Relaxed structures: C2/m CuAl(001) on P-4m2 HgCdTe2(001) [zincblende (100)]

5 cells of CuAl(001) on 6 of HgCdTe2(001), with [110] along [110]; the film is strained by +3.6% and +1.5% in the plane and −1.9% along its normal. The learned potential PET-MAD placed the film on the substrate, for up to three pairs of terminations. DFT then relaxed up to 6 Å on each side of the interface, with the rest of the substrate held and the rest of the film rigid, and the same atoms of each slab alone.

The interface (75 Al, 24 Cd, 75 Cu, 24 Hg and 48 Te atoms), relaxed in r2SCAN+rVV10:
246
Lattice="4.6089 4.6089 0 -13.8267 13.8267 0 0 0 53.76" pbc="T T F"
Hg 0.001 0.001 6.587
Hg -4.608 4.61 6.587
Hg -9.217 9.219 6.587
Te -0.002 2.632 6.705
Te 0.002 6.585 6.694
Te -4.611 7.241 6.705
Te -4.607 11.194 6.694
Te -9.22 11.85 6.705
Te -9.216 15.803 6.694
Cd -2.3 6.905 8.395
Cd 2.303 6.905 8.398
Cd -6.909 11.514 8.395
Cd -2.306 11.514 8.398
Cd -11.518 16.123 8.395
Cd -6.915 16.123 8.398
Te -2.317 4.601 10.029
Te 2.315 4.601 10.03
Te -6.926 9.21 10.029
Te -2.294 9.21 10.03
Te -11.534 13.819 10.029
Te -6.903 13.819 10.03
Hg 0 0 11.677
Hg -4.609 4.609 11.677
Hg 0 4.609 11.677
Hg -9.218 9.218 11.677
Hg -4.609 9.218 11.677
Hg -9.218 13.827 11.677
Te 0 2.304 13.323
Te -4.609 6.913 13.323
Te 0 6.913 13.323
Te -9.218 11.522 13.323
Te -4.609 11.522 13.323
Te -9.218 16.131 13.323
Cd -2.305 2.304 14.954
Cd 2.304 2.304 14.954
Cd -6.913 6.913 14.954
Cd -2.304 6.913 14.954
Cd -11.522 11.522 14.954
Cd -6.913 11.522 14.954
Te -2.304 4.609 16.586
Te 2.304 4.609 16.586
Te -6.913 9.218 16.586
Te -2.304 9.218 16.586
Te -11.522 13.827 16.586
Te -6.913 13.827 16.586
Hg 0 0 18.232
Hg -4.609 4.609 18.232
Hg 0 4.609 18.232
Hg -9.218 9.218 18.232
Hg -4.609 9.218 18.232
Hg -9.218 13.827 18.232
Te 0 2.304 19.878
Te -4.609 6.913 19.878
Te 0 6.913 19.878
Te -9.218 11.522 19.878
Te -4.609 11.522 19.878
Te -9.218 16.131 19.878
Cd -2.305 2.304 21.51
Cd 2.304 2.304 21.51
Cd -6.913 6.913 21.51
Cd -2.304 6.913 21.51
Cd -11.522 11.522 21.51
Cd -6.913 11.522 21.51
Te -2.304 4.609 23.141
Te 2.304 4.609 23.141
Te -6.913 9.218 23.141
Te -2.304 9.218 23.141
Te -11.522 13.827 23.141
Te -6.913 13.827 23.141
Hg 0 0 24.787
Hg -4.609 4.609 24.787
Hg 0 4.609 24.787
Hg -9.218 9.218 24.787
Hg -4.609 9.218 24.787
Hg -9.218 13.827 24.787
Te -4.576 6.934 26.411
Te -0.056 6.878 26.433
Te -4.785 11.524 26.385
Te -9.192 11.561 26.416
Te -9.281 16.105 26.432
Te 0.013 2.283 26.478
Cd -2.421 11.618 27.806
Cd 2.278 6.74 28.034
Cd -6.902 16.015 27.976
Cd -2.341 6.782 28.142
Cd -7.019 11.726 28.211
Cd -11.562 15.873 28.19
Te -6.949 9.229 29.548
Te -1.898 9.385 29.452
Te -2.824 4.374 29.74
Te 2.316 4.453 29.738
Te -6.143 13.904 29.706
Te -11.735 13.547 29.904
Hg -9.111 15.507 29.947
Hg -0.401 5.852 30.32
Hg -4.308 9.043 30.651
Al -8.037 9.431 32.105
Al -1.476 10.27 32.108
Al -9.873 13.176 32.113
Cu 2.775 5.503 32.239
Al -13.388 13.543 32.22
Al -7.174 14.418 32.199
Al 2.346 3.057 32.332
Al -1.538 3.406 32.338
Cu -3.753 4.613 32.301
Al 0.57 6.789 32.432
Cu -7.651 11.972 32.379
Cu -5.811 8.137 32.472
Cu -9.338 15.677 32.453
Al -3.582 6.998 32.625
Al -5.621 10.657 32.792
Cu -9.628 10.923 33.336
Cu -3.222 11.8 33.343
Cu 0.136 1.923 33.426
Cu 0.662 4.503 33.508
Cu -1.21 8.211 33.531
Cu -3.634 9.289 33.512
Cu -11.912 12.017 33.541
Cu -5.527 13.001 33.513
Cu -1.752 5.603 33.551
Cu -11.329 14.657 33.554
Al 2.77 5.547 34.719
Al -3.673 4.622 34.77
Al -7.418 12.032 34.82
Al -5.51 8.35 34.864
Al -8.367 9.257 34.934
Al -1.894 10.208 34.945
Al -9.215 15.709 34.855
Al 1.762 2.763 35.037
Al -0.082 6.441 35.042
Al -10.167 12.879 34.959
Al -0.96 3.693 35.23
Al -12.95 13.811 35.204
Al -6.501 14.763 35.214
Al -2.786 7.377 35.276
Al -4.641 11.14 35.292
Cu 3.549 3.672 36.411
Cu -4.756 6.41 36.442
Cu 1.713 7.341 36.401
Cu -0.735 8.454 36.442
Cu -6.618 10.103 36.42
Cu -8.448 13.786 36.424
Cu 1.129 4.748 36.471
Cu -7.187 7.52 36.471
Cu -9.027 11.185 36.519
Cu -10.888 14.86 36.465
Al -3.163 4.911 37.716
Al 3.289 5.832 37.716
Al -5.007 8.598 37.716
Al -6.851 12.285 37.716
Al -8.694 15.972 37.716
Al 1.328 2.548 37.79
Cu -0.917 3.73 37.753
Al -0.516 6.235 37.79
Cu -2.76 7.417 37.753
Al -8.812 9.001 37.79
Al -2.36 9.922 37.79
Cu -4.604 11.105 37.753
Al -10.656 12.688 37.79
Cu -12.9 13.87 37.753
Cu -6.447 14.792 37.753
Cu 3.51 3.634 39.015
Cu -4.786 6.4 39.015
Cu 1.666 7.321 39.015
Cu -6.63 10.087 39.015
Cu -8.473 13.774 39.015
Cu 1.058 4.724 39.082
Cu -7.238 7.489 39.082
Cu -0.785 8.411 39.082
Cu -9.081 11.176 39.082
Cu -10.925 14.863 39.082
Al -0.855 3.75 40.295
Al -2.699 7.437 40.295
Al -4.543 11.124 40.295
Al -12.839 13.89 40.295
Al -6.386 14.812 40.295
Al -3.647 4.669 40.506
Al 2.805 5.59 40.506
Al -5.49 8.356 40.506
Al -7.334 12.043 40.506
Al -9.178 15.73 40.506
Al 1.857 2.822 40.717
Al 0.013 6.509 40.717
Al -8.283 9.274 40.717
Al -1.831 10.196 40.717
Al -10.127 12.961 40.717
Cu -0.057 1.849 41.93
Cu -1.901 5.536 41.93
Cu -3.744 9.223 41.93
Cu -5.588 12.91 41.93
Cu -7.431 16.598 41.93
Cu -2.508 2.938 41.995
Cu -4.351 6.625 41.995
Cu -6.195 10.312 41.995
Cu -8.039 13.999 41.995
Cu -9.882 17.686 41.995
Cu 1.921 2.841 43.25
Al -0.312 4.03 43.248
Cu 0.078 6.528 43.25
Al -2.156 7.717 43.248
Cu -8.218 9.293 43.25
Cu -1.766 10.215 43.25
Al -10.451 10.482 43.248
Al -3.999 11.404 43.248
Cu -10.062 12.98 43.25
Al -12.295 14.169 43.248
Al -4.157 4.415 43.307
Al 2.296 5.337 43.307
Al -6 8.102 43.307
Al -7.844 11.789 43.307
Al -9.687 15.476 43.307
Cu -0.094 1.835 44.488
Cu -2.493 2.941 44.475
Cu -1.938 5.522 44.488
Cu -4.336 6.628 44.475
Cu -3.781 9.21 44.488
Cu -6.18 10.315 44.475
Cu -5.625 12.897 44.488
Cu -8.023 14.002 44.475
Cu -7.468 16.584 44.488
Cu -9.867 17.689 44.475
Al 2.099 2.932 45.787
Al 0.256 6.619 45.787
Al -8.04 9.384 45.787
Al -1.588 10.306 45.787
Al -9.884 13.072 45.787
Al -1.023 3.676 46.174
Al -3.572 4.706 46.215
Al 2.88 5.628 46.215
Al -2.867 7.363 46.174
Al -5.416 8.393 46.215
Al -4.71 11.05 46.174
Al -7.259 12.08 46.215
Al -13.006 13.815 46.174
Al -6.554 14.737 46.174
Al -9.103 15.767 46.215
Cu 0.891 4.633 47.14
Cu -0.953 8.321 47.14
Cu -9.249 11.086 47.14
Cu -2.796 12.008 47.14
Cu -11.093 14.773 47.14
Cu 0.379 2.074 47.22
Cu -1.465 5.761 47.22
Cu -3.308 9.448 47.22
Cu -11.604 12.213 47.22
Cu -5.152 13.135 47.22

The strained slab of C2/m CuAl(001) alone (75 Al and 75 Cu atoms), relaxed in r2SCAN+rVV10:
150
Lattice="4.6089 4.6089 0 -13.8267 13.8267 0 0 0 28" pbc="T T F"
Al 2.306 3.041 6.553
Cu -3.823 4.584 6.568
Cu 2.629 5.506 6.568
Al 0.463 6.728 6.553
Cu -5.667 8.271 6.568
Al -7.833 9.494 6.553
Al -1.381 10.415 6.553
Cu -7.511 11.959 6.568
Al -9.677 13.181 6.553
Cu -9.354 15.646 6.568
Al -1.671 3.354 6.766
Al -3.515 7.042 6.766
Al -5.358 10.729 6.766
Al -7.202 14.416 6.767
Al -9.046 18.103 6.767
Cu 0.598 4.49 7.627
Cu -1.245 8.177 7.628
Cu -9.541 10.942 7.627
Cu -3.09 11.864 7.625
Cu -11.384 14.63 7.629
Cu 0.083 1.928 7.71
Cu -1.761 5.615 7.71
Cu -3.604 9.302 7.71
Cu -11.9 12.068 7.71
Cu -5.448 12.989 7.71
Al -3.692 4.65 9.01
Al 2.761 5.571 9.01
Al -5.535 8.337 9.01
Al -7.379 12.024 9.01
Al -9.222 15.711 9.01
Al 1.797 2.785 9.22
Al -0.046 6.472 9.22
Al -8.342 9.237 9.22
Al -1.89 10.16 9.22
Al -10.185 12.924 9.22
Al -0.937 3.722 9.475
Al -2.781 7.409 9.475
Al -4.624 11.097 9.474
Al -12.92 13.861 9.475
Al -6.467 14.783 9.475
Cu 3.555 3.666 10.659
Cu 1.132 4.76 10.708
Cu -4.74 6.431 10.659
Cu 1.712 7.353 10.659
Cu -7.163 7.525 10.708
Cu -0.711 8.447 10.708
Cu -6.583 10.119 10.658
Cu -9.007 11.212 10.708
Cu -8.427 13.806 10.659
Cu -10.851 14.899 10.707
Al -3.155 4.92 11.937
Al 3.298 5.841 11.937
Al -4.998 8.607 11.937
Al -6.842 12.294 11.937
Al -8.686 15.981 11.937
Al 1.336 2.557 12.011
Cu -0.908 3.739 11.974
Al -0.507 6.244 12.011
Cu -2.752 7.426 11.974
Al -8.803 9.009 12.011
Al -2.351 9.931 12.011
Cu -4.595 11.113 11.974
Al -10.647 12.697 12.011
Cu -12.891 13.879 11.974
Cu -6.439 14.8 11.974
Cu 3.518 3.643 13.236
Cu -4.778 6.409 13.236
Cu 1.675 7.33 13.236
Cu -6.621 10.096 13.236
Cu -8.465 13.783 13.236
Cu 1.067 4.733 13.303
Cu -7.229 7.498 13.303
Cu -0.777 8.42 13.303
Cu -9.073 11.185 13.303
Cu -10.916 14.872 13.303
Al -0.847 3.759 14.515
Al -2.69 7.446 14.515
Al -4.534 11.133 14.515
Al -12.83 13.899 14.515
Al -6.377 14.82 14.515
Al -3.638 4.678 14.727
Al 2.814 5.599 14.727
Al -5.482 8.365 14.727
Al -7.326 12.052 14.727
Al -9.169 15.739 14.727
Al 1.865 2.831 14.937
Al 0.022 6.518 14.937
Al -8.274 9.283 14.937
Al -1.822 10.205 14.937
Al -10.118 12.97 14.937
Cu -0.048 1.858 16.15
Cu -2.499 2.947 16.216
Cu -1.892 5.545 16.15
Cu -4.343 6.634 16.216
Cu -3.735 9.232 16.15
Cu -6.186 10.321 16.216
Cu -5.579 12.919 16.15
Cu -8.03 14.008 16.216
Cu -7.423 16.606 16.15
Cu -9.874 17.695 16.216
Cu 1.93 2.85 17.471
Al -0.303 4.038 17.468
Al -4.148 4.424 17.528
Al 2.304 5.346 17.528
Cu 0.086 6.537 17.471
Al -2.147 7.726 17.468
Al -5.992 8.111 17.528
Cu -8.21 9.302 17.471
Cu -1.757 10.224 17.471
Al -10.443 10.491 17.468
Al -3.991 11.413 17.468
Al -7.835 11.798 17.528
Cu -10.053 12.989 17.471
Al -12.287 14.178 17.468
Al -9.679 15.485 17.528
Cu -0.085 1.844 18.708
Cu -2.484 2.95 18.696
Cu -1.929 5.531 18.708
Cu -4.328 6.637 18.696
Cu -3.773 9.218 18.708
Cu -6.171 10.324 18.696
Cu -5.616 12.906 18.708
Cu -8.015 14.011 18.696
Cu -7.46 16.593 18.708
Cu -9.858 17.698 18.696
Al 2.108 2.941 20.008
Al 0.264 6.628 20.008
Al -8.032 9.393 20.008
Al -1.579 10.315 20.008
Al -9.875 13.081 20.008
Al -1.015 3.685 20.394
Al -3.564 4.715 20.436
Al 2.889 5.637 20.436
Al -2.858 7.372 20.394
Al -5.407 8.402 20.436
Al -4.702 11.059 20.394
Al -7.251 12.089 20.436
Al -12.998 13.824 20.394
Al -6.545 14.746 20.394
Al -9.094 15.776 20.436
Cu 0.387 2.082 21.441
Cu 0.899 4.642 21.361
Cu -1.456 5.77 21.441
Cu -7.397 7.408 21.361
Cu -0.944 8.33 21.361
Cu -3.3 9.457 21.441
Cu -9.24 11.095 21.361
Cu -11.596 12.222 21.441
Cu -5.143 13.144 21.441
Cu -11.084 14.782 21.361
